Relaxed crystal structures

Tm3AsS2 (Immm), relaxed in r2SCAN:
{"group": "Immm", "cell": {"a": 3.911, "b": 5.52, "c": 11.67}, "sites": [["Tm", "2a", 0, 0, 0], ["Tm", "4i", 0, 0, 0.3319], ["As", "2d", 0.5, 0, 0.5], ["S", "4j", 0.5, 0, 0.1663]]}

SmTiNi (P4/nmm), relaxed in r2SCAN:
{"group": "P4/nmm", "origin": 2, "cell": {"a": 4.344, "c": 6.261}, "sites": [["Sm", "2c", 0.25, 0.25, 0.378], ["Ti", "2a", 0.75, 0.25, 0], ["Ni", "2c", 0.25, 0.25, 0.818]]}

HoNbB4 (P6/mmm), relaxed in r2SCAN:
{"group": "P6/mmm", "cell": {"a": 3.141, "c": 7.233}, "sites": [["Ho", "1a", 0, 0, 0], ["Nb", "1b", 0, 0, 0.5], ["B", "4h", "1/3", "2/3", 0.2697]]}

HoNbB4 (Pbam), relaxed in r2SCAN:
{"group": "Pbam", "cell": {"a": 6.139, "b": 11.868, "c": 3.59}, "sites": [["Ho", "4g", 0.1265, 0.1509, 0], ["Nb", "4g", 0.1334, 0.4137, 0], ["B", "4h", 0.295, 0.3119, 0.5], ["B", "4h", 0.3687, 0.4689, 0.5], ["B", "4h", 0.3828, 0.0488, 0.5], ["B", "4h", 0.4769, 0.1944, 0.5]]}

PrMg6Si2 (P4/mmm), relaxed in r2SCAN:
{"group": "P4/mmm", "cell": {"a": 4.323, "c": 10.462}, "sites": [["Pr", "1a", 0, 0, 0], ["Mg", "1b", 0, 0, 0.5], ["Mg", "1d", 0.5, 0.5, 0.5], ["Mg", "4i", 0, 0.5, 0.2731], ["Si", "2h", 0.5, 0.5, 0.1128]]}

Sr6Cd5 (Immm), relaxed in r2SCAN:
{"group": "Immm", "cell": {"a": 5.719, "b": 8.056, "c": 17.09}, "sites": [["Sr", "4g", 0, 0.2483, 0], ["Sr", "8l", 0, 0.2502, 0.334], ["Cd", "2b", 0, 0.5, 0.5], ["Cd", "4i", 0, 0, 0.1684], ["Cd", "4j", 0.5, 0, 0.3286]]}

Sr6Cd5 (I4/mmm), relaxed in r2SCAN:
{"group": "I4/mmm", "cell": {"a": 4.048, "c": 46.973}, "sites": [["Cd", "2a", 0, 0, 0], ["Cd", "4e", 0, 0, 0.0859], ["Cd", "4e", 0, 0, 0.1725], ["Sr", "4e", 0, 0, 0.4571], ["Sr", "4e", 0, 0, 0.3711], ["Sr", "4e", 0, 0, 0.2862]]}
